Relaxed structures: Cs2N3Br

In Cs2N3Br, a fraction x of the Br atoms was replaced by Cl. Every composition used one cell of 12 atoms with 2 of these sites, and the atoms and the lattice relaxed.

Cs4N6BrCl (Cmmm), relaxed in PBEsol (VASP):
{"group": "Cmmm", "cell": {"a": 8.782, "b": 8.786, "c": 8.091}, "sites": [["Br", "2a", 0, 0, 0], ["Cl", "2b", 0, 0.5, 0], ["Cs", "8m", 0.25, 0.25, 0.2431], ["N", "2c", 0, 0.5, 0.5], ["N", "2d", 0, 0, 0.5], ["N", "4h", 0.135, 0, 0.5], ["N", "4j", 0, 0.365, 0.5]]}

Cs4N6BrCl (Cmmm), relaxed in r2SCAN (VASP):
{"group": "Cmmm", "cell": {"a": 8.889, "b": 8.892, "c": 8.218}, "sites": [["Br", "2a", 0, 0, 0], ["Cl", "2b", 0, 0.5, 0], ["Cs", "8m", 0.25, 0.25, 0.2434], ["N", "2c", 0, 0.5, 0.5], ["N", "2d", 0, 0, 0.5], ["N", "4h", 0.1331, 0, 0.5], ["N", "4j", 0, 0.367, 0.5]]}

Cs2N3Cl (P4/mbm), relaxed in HSE06 (VASP):
{"group": "P4/mbm", "cell": {"a": 6.284, "c": 8.237}, "sites": [["Cl", "2d", 0, 0.5, 0], ["Cs", "4e", 0, 0, 0.2408], ["N", "2c", 0, 0.5, 0.5], ["N", "4h", 0.1322, 0.6322, 0.5]]}
